Relaxed structures from a DFT study of the reaction N-AlMe(OiPr)* + H → N-Al(OiPr)(CH2)* + H2 (hydrogen abstraction by a radical; following N-H* + AlMe2(OiPr) → N-AlMe(OiPr)* + CH4; the grafted Al is bonded to one N and one NH2 of the surface) on AlN(10-10), with one NH2 on each top Al and one H on each top N

They can include metastable forms and reference structures, such as a clean host or a free molecule. Learned potentials proposed many of the starting structures, and made any amorphous part.

A slab (Al49C4H46N60O, net moment 1 μB), relaxed in r2SCAN+rVV10 with the first 72 atoms held:
160
Lattice="10.556 0 0 -4.6852 8.7729 0 0 0 30" pbc="T T F"
H 1.182 0.505 6
H 3.92 1.971 6
H 6.657 3.428 6
H -1.161 4.895 6
H 1.577 6.352 6
H 4.315 7.818 6
H 2.739 0.37 6.476
H 5.476 1.83 6.475
H 8.215 3.294 6.476
H 0.396 4.754 6.476
H 3.135 6.218 6.476
H 5.872 7.679 6.476
N 1.778 0.233 6.77
N 4.515 1.695 6.77
N 7.253 3.156 6.77
N -0.566 4.62 6.77
N 2.173 6.081 6.771
N 4.91 7.544 6.77
H 8.093 1.277 7.665
H 0.274 2.738 7.665
H 3.012 4.201 7.665
H 5.75 5.662 7.665
H -2.068 7.125 7.665
H 0.67 8.586 7.665
Al 1.391 0.721 8.49
Al 4.128 2.183 8.49
Al 6.866 3.645 8.49
Al -0.952 5.107 8.49
Al 1.786 6.569 8.49
Al 4.524 8.031 8.49
N 8.298 0.921 8.608
N 0.48 2.384 8.607
N 3.218 3.846 8.607
N 5.956 5.308 8.607
N -1.863 6.77 8.607
N 0.875 8.232 8.607
N 3.023 0.95 9.423
N 5.761 2.412 9.423
N -2.057 3.875 9.423
N 0.681 5.337 9.423
N 3.418 6.799 9.423
N -4.4 8.261 9.423
Al 6.633 0.752 9.457
Al 9.371 2.214 9.457
Al 1.553 3.676 9.457
Al 4.29 5.138 9.457
Al 7.028 6.6 9.457
Al -0.79 8.062 9.457
Al 0.003 0.001 11.213
N 6.924 0.212 11.232
Al 2.741 1.463 11.213
N -0.894 1.674 11.232
Al 5.479 2.925 11.213
N 1.844 3.136 11.232
Al -2.339 4.387 11.213
N 4.581 4.598 11.232
Al 0.398 5.849 11.213
N -3.237 6.06 11.232
Al 3.136 7.311 11.213
N -0.499 7.522 11.232
Al 5.278 0.001 12.131
N 1.648 0.214 12.116
Al 8.016 1.463 12.131
N 4.386 1.676 12.116
Al 0.198 2.925 12.131
N 7.124 3.138 12.116
Al 2.936 4.387 12.131
N -0.694 4.6 12.116
Al 5.673 5.849 12.131
N 2.043 6.062 12.116
Al -2.145 7.311 12.131
N 4.781 7.524 12.116
Al 1.377 0.735 13.909
N 8.293 0.944 13.92
Al 4.109 2.194 13.911
N 0.476 2.405 13.916
Al 6.842 3.653 13.912
N 3.215 3.867 13.918
Al -0.975 5.117 13.908
N 5.953 5.329 13.917
Al 1.765 6.58 13.903
N -1.866 6.793 13.921
Al 4.504 8.043 13.904
N 0.87 8.254 13.919
Al 6.643 0.736 14.818
N 3.02 0.947 14.821
Al -1.17 2.198 14.817
N 5.749 2.407 14.819
Al 1.569 3.651 14.815
N 8.486 3.869 14.81
Al 4.311 5.113 14.817
N 0.675 5.329 14.801
Al 7.042 6.576 14.818
N 3.412 6.788 14.797
Al -0.775 8.046 14.821
N -4.4 8.254 14.797
Al -0.009 0.029 16.564
N 6.915 0.221 16.603
Al 2.777 1.488 16.616
N -0.88 1.682 16.602
Al 5.451 2.909 16.62
N 1.853 3.128 16.602
Al 8.19 4.404 16.592
N 4.593 4.59 16.606
Al 0.384 5.876 16.573
N 7.306 6.059 16.612
Al 3.116 7.342 16.567
N -0.506 7.531 16.615
N 1.658 0.199 17.427
N 7.135 3.11 17.441
N -0.689 4.587 17.404
N 2.062 6.03 17.41
N 4.784 7.525 17.395
Al 5.283 -0.001 17.542
Al 8.04 1.433 17.527
Al 0.21 2.925 17.526
Al 2.951 4.371 17.483
Al 5.655 5.856 17.539
Al -2.14 7.283 17.516
N 4.387 1.675 17.564
H 1.852 6.411 18.342
H 4.545 7.9 18.327
H 1.494 0.464 18.399
H 6.951 3.311 18.432
H -0.807 4.914 18.376
N 8.39 0.83 19.221
N 0.882 8.216 19.249
N 0.407 2.699 19.319
N 3.223 3.823 19.259
N 5.753 5.554 19.322
N -1.954 6.753 19.281
Al 4.195 2.122 19.425
H 9.234 1.262 19.591
H -2.759 6.208 19.595
H 2.3 3.712 19.687
H 0.325 7.521 19.727
H 1.761 8.324 19.731
H 3.748 4.543 19.753
H 5.853 4.654 19.776
H 7.666 1.01 19.906
H 0.87 1.993 19.87
H -0.06 3.345 19.946
H -0.683 5.633 19.944
H 5.578 6.276 20.006
H -1.747 7.431 20.003
O 5.739 2.671 20.074
H 2.268 0.465 20.27
C 3.062 1.092 20.688
H 8.252 2.977 20.706
H 3.681 0.426 21.299
H 2.56 1.777 21.382
C 6.232 2.605 21.403
H 7.436 4.402 21.354
C 7.572 3.326 21.484
H 6.383 1.545 21.672
H 5.075 4.265 22.149
H 4.301 2.69 22.402
C 5.255 3.215 22.401
H 8.043 3.161 22.455
H 5.664 3.178 23.413

A slab (Al49C4H44N60O, net moment 1 μB), relaxed in r2SCAN+rVV10 with the first 72 atoms held:
158
Lattice="10.556 0 0 -4.6852 8.7729 0 0 0 30" pbc="T T F"
H 1.182 0.505 6
H 3.919 1.971 6
H 6.657 3.428 6
H -1.161 4.895 6
H 1.577 6.352 6
H 4.315 7.818 6
H 2.739 0.37 6.476
H 5.476 1.83 6.475
H 8.215 3.294 6.476
H 0.396 4.754 6.476
H 3.135 6.218 6.476
H 5.872 7.679 6.476
N 1.778 0.233 6.77
N 4.515 1.695 6.77
N 7.253 3.156 6.771
N -0.566 4.62 6.77
N 2.173 6.081 6.771
N 4.91 7.544 6.77
H 8.093 1.277 7.665
H 0.274 2.738 7.665
H 3.012 4.201 7.665
H 5.75 5.662 7.665
H -2.068 7.125 7.665
H 0.67 8.586 7.665
Al 1.391 0.721 8.49
Al 4.128 2.183 8.49
Al 6.866 3.645 8.49
Al -0.952 5.107 8.49
Al 1.786 6.569 8.49
Al 4.524 8.031 8.49
N 8.298 0.921 8.607
N 0.48 2.384 8.607
N 3.218 3.846 8.607
N 5.956 5.308 8.607
N -1.863 6.77 8.607
N 0.875 8.232 8.607
N 3.023 0.95 9.423
N 5.761 2.412 9.423
N -2.057 3.875 9.423
N 0.681 5.337 9.423
N 3.418 6.799 9.423
N -4.4 8.261 9.423
Al 6.633 0.752 9.457
Al 9.371 2.214 9.457
Al 1.553 3.676 9.457
Al 4.29 5.138 9.457
Al 7.028 6.6 9.457
Al -0.79 8.062 9.457
Al 0.003 0.001 11.213
N 6.924 0.212 11.232
Al 2.741 1.463 11.213
N -0.894 1.674 11.232
Al 5.479 2.925 11.213
N 1.843 3.136 11.232
Al -2.339 4.387 11.213
N 4.581 4.598 11.232
Al 0.398 5.849 11.213
N -3.237 6.06 11.232
Al 3.136 7.311 11.213
N -0.499 7.522 11.232
Al 5.278 0.001 12.131
N 1.648 0.213 12.116
Al 8.016 1.463 12.131
N 4.386 1.676 12.116
Al 0.198 2.925 12.131
N 7.124 3.138 12.116
Al 2.936 4.387 12.131
N -0.694 4.6 12.116
Al 5.673 5.849 12.131
N 2.043 6.062 12.116
Al -2.145 7.311 12.131
N 4.781 7.524 12.116
Al 1.373 0.735 13.907
N 8.296 0.943 13.918
Al 4.109 2.193 13.909
N 0.476 2.407 13.917
Al 6.844 3.656 13.908
N 3.213 3.866 13.92
Al -0.972 5.117 13.91
N 5.951 5.331 13.917
Al 1.765 6.579 13.905
N -1.867 6.791 13.919
Al 4.504 8.041 13.907
N 0.87 8.253 13.917
Al 6.647 0.735 14.81
N 3.015 0.945 14.812
Al -1.169 2.197 14.817
N 5.754 2.407 14.808
Al 1.569 3.651 14.82
N 8.489 3.868 14.809
Al 4.31 5.113 14.819
N 0.678 5.33 14.811
Al 7.041 6.578 14.819
N 3.41 6.786 14.806
Al -0.778 8.044 14.814
N -4.402 8.256 14.803
Al -0.002 0.033 16.574
N 6.923 0.207 16.594
Al 2.765 1.495 16.604
N -0.882 1.685 16.603
Al 5.448 2.922 16.602
N 1.841 3.135 16.611
Al 8.187 4.405 16.589
N 4.59 4.598 16.607
Al 0.389 5.868 16.587
N 7.307 6.06 16.608
Al 3.124 7.329 16.58
N -0.497 7.522 16.605
N 1.667 0.198 17.431
N 7.132 3.105 17.431
N -0.699 4.592 17.424
N 4.79 7.527 17.406
Al 5.268 0.027 17.469
Al 8.038 1.431 17.52
N 4.384 1.682 17.494
Al 0.201 2.931 17.537
Al 2.971 4.334 17.525
Al 5.661 5.853 17.543
N 2.066 6.023 17.459
Al -2.135 7.278 17.527
H 4.55 7.868 18.348
H 1.534 0.455 18.412
H 6.945 3.315 18.42
H -0.864 4.976 18.365
H 1.896 6.353 18.412
N 8.335 0.839 19.231
N 0.423 2.682 19.324
N 3.277 3.686 19.259
N 5.719 5.519 19.318
N -1.878 6.716 19.251
N 0.69 8.624 19.309
Al 4.308 1.901 19.425
H 9.241 1.13 19.585
H -2.641 6.113 19.554
H 2.367 3.567 19.708
H 0.161 7.871 19.736
H 1.619 8.608 19.717
H 0.939 1.959 19.804
H 3.811 4.377 19.784
H 5.844 4.612 19.754
H 7.66 1.177 19.907
H -0.212 3.109 19.985
H 5.745 6.25 20.013
H -1.782 7.419 19.974
O 5.78 2.656 20.091
C 3.044 1.082 20.718
H 8.271 2.939 20.875
H 2.228 1.607 21.224
H 3.259 0.162 21.267
C 6.204 2.613 21.441
H 7.416 4.404 21.372
C 7.539 3.337 21.579
H 6.345 1.56 21.744
H 5.015 4.286 22.107
H 4.214 2.714 22.296
C 5.17 3.237 22.372
H 7.936 3.23 22.591
H 5.505 3.193 23.412

A slab (Al49C4H44N60O, net moment 1 μB), relaxed in r2SCAN+rVV10 with the first 72 atoms held:
158
Lattice="10.556 0 0 -4.6852 8.7729 0 0 0 30" pbc="T T F"
H 1.182 0.505 6
H 3.919 1.971 6
H 6.657 3.428 6
H -1.161 4.895 6
H 1.577 6.352 6
H 4.315 7.818 6
H 2.739 0.37 6.476
H 5.476 1.83 6.475
H 8.215 3.294 6.476
H 0.396 4.754 6.476
H 3.135 6.218 6.476
H 5.872 7.679 6.476
N 1.778 0.233 6.77
N 4.515 1.695 6.77
N 7.253 3.156 6.771
N -0.566 4.62 6.77
N 2.173 6.081 6.771
N 4.91 7.544 6.77
H 8.093 1.277 7.665
H 0.274 2.738 7.665
H 3.012 4.201 7.665
H 5.75 5.662 7.665
H -2.068 7.125 7.665
H 0.67 8.586 7.665
Al 1.391 0.721 8.49
Al 4.128 2.183 8.49
Al 6.866 3.645 8.49
Al -0.952 5.107 8.49
Al 1.786 6.569 8.49
Al 4.524 8.031 8.49
N 8.298 0.921 8.607
N 0.48 2.384 8.607
N 3.218 3.846 8.607
N 5.956 5.308 8.607
N -1.863 6.77 8.607
N 0.875 8.232 8.607
N 3.023 0.95 9.423
N 5.761 2.412 9.423
N -2.057 3.875 9.423
N 0.681 5.337 9.423
N 3.418 6.799 9.423
N -4.4 8.261 9.423
Al 6.633 0.752 9.457
Al 9.371 2.214 9.457
Al 1.553 3.676 9.457
Al 4.29 5.138 9.457
Al 7.028 6.6 9.457
Al -0.79 8.062 9.457
Al 0.003 0.001 11.213
N 6.924 0.212 11.232
Al 2.741 1.463 11.213
N -0.894 1.674 11.232
Al 5.479 2.925 11.213
N 1.843 3.136 11.232
Al -2.339 4.387 11.213
N 4.581 4.598 11.232
Al 0.398 5.849 11.213
N -3.237 6.06 11.232
Al 3.136 7.311 11.213
N -0.499 7.522 11.232
Al 5.278 0.001 12.131
N 1.648 0.213 12.116
Al 8.016 1.463 12.131
N 4.386 1.676 12.116
Al 0.198 2.925 12.131
N 7.124 3.138 12.116
Al 2.936 4.387 12.131
N -0.694 4.6 12.116
Al 5.673 5.849 12.131
N 2.043 6.062 12.116
Al -2.145 7.311 12.131
N 4.781 7.524 12.116
Al 1.377 0.735 13.909
N 8.293 0.944 13.922
Al 4.108 2.193 13.911
N 0.477 2.405 13.917
Al 6.841 3.653 13.908
N 3.214 3.866 13.92
Al -0.975 5.117 13.906
N 5.952 5.329 13.915
Al 1.765 6.579 13.901
N -1.866 6.793 13.921
Al 4.505 8.044 13.905
N 0.87 8.254 13.919
Al 6.643 0.734 14.819
N 3.019 0.948 14.826
Al -1.169 2.197 14.819
N 5.749 2.406 14.817
Al 1.569 3.648 14.818
N 8.485 3.866 14.802
Al 4.312 5.114 14.815
N 0.677 5.327 14.798
Al -3.514 6.58 14.815
N 3.412 6.788 14.796
Al -0.776 8.047 14.823
N -4.4 8.258 14.799
Al 0 0.032 16.571
N 6.915 0.221 16.607
Al 2.774 1.477 16.626
N -0.875 1.685 16.606
Al 5.454 2.913 16.612
N 1.855 3.123 16.611
Al 8.19 4.407 16.581
N 4.592 4.592 16.608
Al 0.379 5.878 16.567
N 7.301 6.06 16.603
Al 3.115 7.343 16.563
N -0.501 7.538 16.613
N 1.664 0.18 17.446
N 7.136 3.112 17.436
N -0.688 4.58 17.389
N 2.055 6.039 17.411
N 4.781 7.53 17.39
Al 8.043 1.436 17.524
Al 0.211 2.934 17.537
Al 2.943 4.383 17.475
Al 5.659 5.864 17.53
Al -2.129 7.26 17.534
Al 5.284 0.003 17.551
N 4.391 1.684 17.566
H -0.913 4.988 18.312
H 1.821 6.402 18.346
H 4.546 7.882 18.33
H 1.512 0.453 18.419
H 6.962 3.324 18.425
N 8.39 0.861 19.23
N -1.814 6.602 19.2
N 0.97 8.16 19.241
N 0.47 2.713 19.329
N 3.243 3.88 19.264
N 5.685 5.599 19.326
Al 4.195 2.199 19.393
H 9.279 1.192 19.591
H 1.915 8.315 19.574
H 2.334 3.811 19.725
H 3.815 4.617 19.689
H 1.058 2.045 19.815
H 5.953 4.743 19.794
H -2.569 6.26 19.776
H -1.003 6.822 19.757
H 7.686 1.109 19.915
H -0.192 3.096 19.991
H 5.728 6.375 19.972
H 0.348 8.316 20.024
O 5.745 2.669 20.089
H 2.759 0.017 20.321
C 3.064 1.047 20.51
H 8.211 2.779 21.024
H 7.462 4.348 21.341
H 2.66 1.387 21.467
C 6.09 2.681 21.465
C 7.474 3.296 21.639
H 6.122 1.64 21.831
H 5.032 4.494 21.982
H 4.073 3.021 22.203
C 5.071 3.448 22.302
H 7.792 3.243 22.682
H 5.344 3.426 23.359

A slab (Al49C4H44N60O, net moment 1 μB), relaxed in r2SCAN+rVV10 with the first 72 atoms held:
158
Lattice="10.556 0 0 -4.6852 8.7729 0 0 0 30" pbc="T T F"
H 1.182 0.505 6
H 3.919 1.971 6
H 6.657 3.428 6
H -1.161 4.895 6
H 1.577 6.352 6
H 4.315 7.818 6
H 2.739 0.37 6.476
H 5.476 1.83 6.475
H 8.215 3.294 6.476
H 0.396 4.754 6.476
H 3.135 6.218 6.476
H 5.872 7.679 6.476
N 1.778 0.233 6.77
N 4.515 1.695 6.77
N 7.253 3.156 6.771
N -0.566 4.62 6.77
N 2.173 6.081 6.771
N 4.91 7.544 6.77
H 8.093 1.277 7.665
H 0.274 2.738 7.665
H 3.012 4.201 7.665
H 5.75 5.662 7.665
H -2.068 7.125 7.665
H 0.67 8.586 7.665
Al 1.391 0.721 8.49
Al 4.128 2.183 8.49
Al 6.866 3.645 8.49
Al -0.952 5.107 8.49
Al 1.786 6.569 8.49
Al 4.524 8.031 8.49
N 8.298 0.921 8.607
N 0.48 2.384 8.607
N 3.218 3.846 8.607
N 5.956 5.308 8.607
N -1.863 6.77 8.607
N 0.875 8.232 8.607
N 3.023 0.95 9.423
N 5.761 2.412 9.423
N -2.057 3.875 9.423
N 0.681 5.337 9.423
N 3.418 6.799 9.423
N -4.4 8.261 9.423
Al 6.633 0.752 9.457
Al 9.371 2.214 9.457
Al 1.553 3.676 9.457
Al 4.29 5.138 9.457
Al 7.028 6.6 9.457
Al -0.79 8.062 9.457
Al 0.003 0.001 11.213
N 6.924 0.212 11.232
Al 2.741 1.463 11.213
N -0.894 1.674 11.232
Al 5.479 2.925 11.213
N 1.843 3.136 11.232
Al -2.339 4.387 11.213
N 4.581 4.598 11.232
Al 0.398 5.849 11.213
N -3.237 6.06 11.232
Al 3.136 7.311 11.213
N -0.499 7.522 11.232
Al 5.278 0.001 12.131
N 1.648 0.213 12.116
Al 8.016 1.463 12.131
N 4.386 1.676 12.116
Al 0.198 2.925 12.131
N 7.124 3.138 12.116
Al 2.936 4.387 12.131
N -0.694 4.6 12.116
Al 5.673 5.849 12.131
N 2.043 6.062 12.116
Al -2.145 7.311 12.131
N 4.781 7.524 12.116
Al 1.376 0.735 13.91
N 8.293 0.944 13.921
Al 4.107 2.192 13.911
N 0.477 2.405 13.917
Al 6.84 3.653 13.908
N 3.215 3.866 13.92
Al -0.974 5.117 13.905
N 5.951 5.329 13.916
Al 1.766 6.58 13.902
N -1.866 6.793 13.92
Al 4.505 8.045 13.905
N 0.871 8.254 13.919
Al 6.644 0.734 14.82
N 3.019 0.948 14.825
Al -1.168 2.197 14.818
N 5.747 2.406 14.818
Al 1.569 3.647 14.818
N 8.485 3.865 14.8
Al 4.312 5.114 14.816
N 0.677 5.327 14.796
Al -3.515 6.581 14.814
N 3.414 6.79 14.8
Al -0.776 8.047 14.821
N -4.402 8.258 14.803
Al 0 0.031 16.576
N 6.919 0.222 16.607
Al 2.773 1.475 16.625
N -0.874 1.685 16.605
Al 5.448 2.912 16.613
N 1.856 3.122 16.611
Al 8.19 4.409 16.576
N 4.59 4.593 16.609
Al 0.381 5.878 16.565
N 7.301 6.063 16.601
Al 3.115 7.342 16.568
N -0.5 7.537 16.61
N 1.665 0.178 17.448
N 7.132 3.116 17.429
N -0.69 4.581 17.382
N 2.054 6.038 17.412
N 4.781 7.528 17.406
Al 5.284 0 17.548
Al 8.044 1.444 17.522
Al 0.211 2.937 17.535
Al 2.941 4.383 17.478
Al 5.664 5.858 17.53
Al -2.127 7.26 17.534
N 4.389 1.68 17.568
H -0.91 4.989 18.307
H 1.815 6.411 18.344
H 4.55 7.871 18.349
H 1.522 0.454 18.422
H 6.965 3.329 18.418
N 8.367 0.931 19.25
N -1.797 6.606 19.198
N 0.986 8.142 19.228
N 0.478 2.737 19.328
N 3.253 3.881 19.266
N 5.718 5.568 19.324
Al 4.17 2.182 19.397
H 9.274 1.221 19.599
H 1.921 8.373 19.551
H 2.346 3.83 19.735
H 3.839 4.611 19.682
H -0.975 6.825 19.739
H 1.061 2.063 19.81
H 6.008 4.713 19.779
H -2.538 6.259 19.79
H 7.676 1.274 19.908
H -0.213 3.083 19.98
H 5.787 6.339 19.975
H 0.365 8.303 20.011
O 5.721 2.577 20.124
H 2.732 0.009 20.367
C 3.002 1.057 20.501
H 2.581 1.439 21.436
C 6.073 2.701 21.492
H 7.08 3.149 21.52
H 6.837 0.67 21.682
H 5.065 4.61 21.775
H 5.151 0.877 22.18
C 6.141 1.343 22.183
C 5.124 3.628 22.246
H 4.119 3.199 22.273
H 6.465 1.458 23.22
H 5.459 3.764 23.277

A slab (Al49C4H44N60O, net moment 1 μB), relaxed in r2SCAN+rVV10 with the first 72 atoms held:
158
Lattice="10.556 0 0 -4.6852 8.7729 0 0 0 30" pbc="T T F"
H 1.182 0.505 6
H 3.919 1.971 6
H 6.657 3.428 6
H -1.161 4.895 6
H 1.577 6.352 6
H 4.315 7.818 6
H 2.739 0.37 6.476
H 5.476 1.83 6.475
H 8.215 3.294 6.476
H 0.396 4.754 6.476
H 3.135 6.218 6.476
H 5.872 7.679 6.476
N 1.778 0.233 6.77
N 4.515 1.695 6.77
N 7.253 3.156 6.771
N -0.566 4.62 6.77
N 2.173 6.081 6.771
N 4.91 7.544 6.77
H 8.093 1.277 7.665
H 0.274 2.738 7.665
H 3.012 4.201 7.665
H 5.75 5.662 7.665
H -2.068 7.125 7.665
H 0.67 8.586 7.665
Al 1.391 0.721 8.49
Al 4.128 2.183 8.49
Al 6.866 3.645 8.49
Al -0.952 5.107 8.49
Al 1.786 6.569 8.49
Al 4.524 8.031 8.49
N 8.298 0.921 8.607
N 0.48 2.384 8.607
N 3.218 3.846 8.607
N 5.956 5.308 8.607
N -1.863 6.77 8.607
N 0.875 8.232 8.607
N 3.023 0.95 9.423
N 5.761 2.412 9.423
N -2.057 3.875 9.423
N 0.681 5.337 9.423
N 3.418 6.799 9.423
N -4.4 8.261 9.423
Al 6.633 0.752 9.457
Al 9.371 2.214 9.457
Al 1.553 3.676 9.457
Al 4.29 5.138 9.457
Al 7.028 6.6 9.457
Al -0.79 8.062 9.457
Al 0.003 0.001 11.213
N 6.924 0.212 11.232
Al 2.741 1.463 11.213
N -0.894 1.674 11.232
Al 5.479 2.925 11.213
N 1.843 3.136 11.232
Al -2.339 4.387 11.213
N 4.581 4.598 11.232
Al 0.398 5.849 11.213
N -3.237 6.06 11.232
Al 3.136 7.311 11.213
N -0.499 7.522 11.232
Al 5.278 0.001 12.131
N 1.648 0.213 12.116
Al 8.016 1.463 12.131
N 4.386 1.676 12.116
Al 0.198 2.925 12.131
N 7.124 3.138 12.116
Al 2.936 4.387 12.131
N -0.694 4.6 12.116
Al 5.673 5.849 12.131
N 2.043 6.062 12.116
Al -2.145 7.311 12.131
N 4.781 7.524 12.116
Al 1.377 0.735 13.909
N 8.293 0.944 13.921
Al 4.108 2.193 13.911
N 0.477 2.405 13.917
Al 6.841 3.653 13.908
N 3.214 3.866 13.92
Al -0.975 5.117 13.906
N 5.952 5.329 13.915
Al 1.765 6.579 13.901
N -1.865 6.793 13.921
Al 4.505 8.044 13.904
N 0.87 8.254 13.919
Al 6.643 0.734 14.819
N 3.019 0.948 14.825
Al -1.169 2.197 14.819
N 5.749 2.406 14.817
Al 1.569 3.647 14.818
N 8.485 3.866 14.803
Al 4.312 5.114 14.815
N 0.677 5.327 14.798
Al -3.514 6.58 14.815
N 3.413 6.788 14.796
Al -0.776 8.046 14.823
N -4.4 8.257 14.799
Al 0 0.032 16.57
N 6.915 0.22 16.606
Al 2.775 1.477 16.625
N -0.874 1.685 16.606
Al 5.454 2.912 16.612
N 1.855 3.123 16.611
Al 8.191 4.406 16.581
N 4.592 4.592 16.608
Al 0.38 5.878 16.568
N 7.301 6.06 16.602
Al 3.115 7.342 16.563
N -0.501 7.537 16.613
N 1.664 0.18 17.445
N 7.136 3.111 17.436
N -0.687 4.579 17.391
N 2.055 6.039 17.41
N 4.781 7.53 17.389
Al 8.044 1.436 17.523
Al 0.212 2.933 17.538
Al 2.943 4.383 17.476
Al 5.659 5.864 17.529
Al -2.13 7.259 17.534
Al 5.284 0.002 17.551
N 4.391 1.683 17.567
H -0.913 4.988 18.314
H 1.822 6.404 18.346
H 4.546 7.881 18.329
H 1.509 0.454 18.418
H 6.963 3.323 18.426
N 8.388 0.861 19.23
N -1.816 6.604 19.2
N 0.971 8.158 19.24
N 0.473 2.706 19.33
N 3.245 3.881 19.264
N 5.683 5.6 19.326
Al 4.196 2.2 19.393
H 9.277 1.194 19.592
H 1.916 8.313 19.575
H 2.336 3.812 19.727
H 3.817 4.618 19.688
H 1.061 2.041 19.817
H 5.957 4.746 19.794
H -2.571 6.263 19.777
H -1.006 6.827 19.758
H 7.682 1.111 19.912
H -0.186 3.093 19.993
H 5.731 6.377 19.97
H 0.347 8.317 20.022
O 5.746 2.669 20.092
H 2.727 0.032 20.295
C 3.077 1.042 20.515
H 8.208 2.758 21.048
H 7.474 4.339 21.337
H 2.742 1.343 21.511
C 6.081 2.69 21.47
C 7.47 3.291 21.649
H 6.097 1.653 21.847
H 5.045 4.522 21.966
H 4.061 3.066 22.188
C 5.065 3.479 22.292
H 7.778 3.248 22.696
H 5.329 3.459 23.352

A slab (Al49C4H44N60O, net moment 1 μB), relaxed in r2SCAN+rVV10 with the first 72 atoms held:
158
Lattice="10.556 0 0 -4.6852 8.7729 0 0 0 30" pbc="T T F"
H 1.182 0.505 6
H 3.92 1.971 6
H 6.657 3.428 6
H -1.161 4.895 6
H 1.577 6.352 6
H 4.315 7.818 6
H 2.739 0.37 6.476
H 5.476 1.83 6.475
H 8.215 3.294 6.476
H 0.396 4.754 6.476
H 3.135 6.218 6.476
H 5.872 7.679 6.476
N 1.778 0.233 6.77
N 4.515 1.695 6.77
N 7.253 3.156 6.77
N -0.566 4.62 6.77
N 2.173 6.081 6.771
N 4.91 7.544 6.77
H 8.093 1.277 7.665
H 0.274 2.738 7.665
H 3.012 4.201 7.665
H 5.75 5.662 7.665
H -2.068 7.125 7.665
H 0.67 8.586 7.665
Al 1.391 0.721 8.49
Al 4.128 2.183 8.49
Al 6.866 3.645 8.49
Al -0.952 5.107 8.49
Al 1.786 6.569 8.49
Al 4.524 8.031 8.49
N 8.298 0.921 8.608
N 0.48 2.384 8.607
N 3.218 3.846 8.607
N 5.956 5.308 8.607
N -1.863 6.77 8.607
N 0.875 8.232 8.607
N 3.023 0.95 9.423
N 5.761 2.412 9.423
N -2.057 3.875 9.423
N 0.681 5.337 9.423
N 3.418 6.799 9.423
N -4.4 8.261 9.423
Al 6.633 0.752 9.457
Al 9.371 2.214 9.457
Al 1.553 3.676 9.457
Al 4.29 5.138 9.457
Al 7.028 6.6 9.457
Al -0.79 8.062 9.457
Al 0.003 0.001 11.213
N 6.924 0.212 11.232
Al 2.741 1.463 11.213
N -0.894 1.674 11.232
Al 5.479 2.925 11.213
N 1.844 3.136 11.232
Al -2.339 4.387 11.213
N 4.581 4.598 11.232
Al 0.398 5.849 11.213
N -3.237 6.06 11.232
Al 3.136 7.311 11.213
N -0.499 7.522 11.232
Al 5.278 0.001 12.131
N 1.648 0.214 12.116
Al 8.016 1.463 12.131
N 4.386 1.676 12.116
Al 0.198 2.925 12.131
N 7.124 3.138 12.116
Al 2.936 4.387 12.131
N -0.694 4.6 12.116
Al 5.673 5.849 12.131
N 2.043 6.062 12.116
Al -2.145 7.311 12.131
N 4.781 7.524 12.116
Al 1.377 0.735 13.91
N 8.293 0.944 13.922
Al 4.108 2.193 13.911
N 0.476 2.405 13.917
Al 6.841 3.654 13.909
N 3.214 3.866 13.92
Al -0.975 5.117 13.906
N 5.952 5.329 13.916
Al 1.765 6.58 13.901
N -1.866 6.793 13.921
Al 4.505 8.044 13.905
N 0.87 8.254 13.919
Al 6.643 0.734 14.82
N 3.019 0.948 14.825
Al -1.169 2.197 14.819
N 5.749 2.406 14.817
Al 1.569 3.648 14.818
N 8.485 3.866 14.802
Al 4.312 5.114 14.816
N 0.677 5.327 14.798
Al -3.515 6.58 14.816
N 3.412 6.788 14.796
Al -0.776 8.047 14.823
N -4.4 8.258 14.799
Al 0 0.032 16.571
N 6.915 0.221 16.608
Al 2.774 1.477 16.625
N -0.875 1.686 16.607
Al 5.453 2.912 16.612
N 1.855 3.123 16.61
Al 8.19 4.407 16.581
N 4.592 4.592 16.609
Al 0.38 5.879 16.568
N 7.301 6.06 16.604
Al 3.115 7.343 16.563
N -0.501 7.538 16.614
N 1.664 0.18 17.446
N 7.137 3.111 17.435
N -0.688 4.581 17.388
N 2.055 6.039 17.411
N 4.781 7.53 17.388
Al 8.044 1.436 17.526
Al 0.211 2.935 17.535
Al 2.943 4.383 17.476
Al 5.658 5.864 17.532
Al -2.129 7.26 17.535
Al 5.283 0.004 17.551
N 4.39 1.684 17.565
H -0.913 4.989 18.312
H 1.822 6.403 18.346
H 4.547 7.884 18.328
H 1.516 0.451 18.421
H 6.955 3.324 18.423
N 8.407 0.86 19.229
N -1.816 6.602 19.2
N 0.972 8.165 19.242
N 0.471 2.715 19.327
N 3.244 3.88 19.266
N 5.677 5.601 19.329
Al 4.193 2.198 19.393
H 9.298 1.197 19.58
H 1.919 8.313 19.575
H 2.333 3.809 19.725
H 3.813 4.618 19.691
H 1.053 2.042 19.81
H 5.938 4.745 19.799
H -2.569 6.244 19.77
H -1.006 6.816 19.761
H 7.714 1.083 19.932
H -0.177 3.113 19.994
H 5.732 6.38 19.971
H 0.352 8.312 20.027
O 5.743 2.678 20.074
H 2.778 0.008 20.339
C 3.052 1.05 20.502
H 8.223 3.022 20.743
H 2.596 1.417 21.426
C 6.205 2.616 21.41
H 7.385 4.432 21.407
C 7.535 3.355 21.522
H 6.37 1.558 21.681
H 4.998 4.251 22.132
H 4.253 2.658 22.359
C 5.195 3.205 22.387
H 7.995 3.18 22.496
H 5.578 3.17 23.41
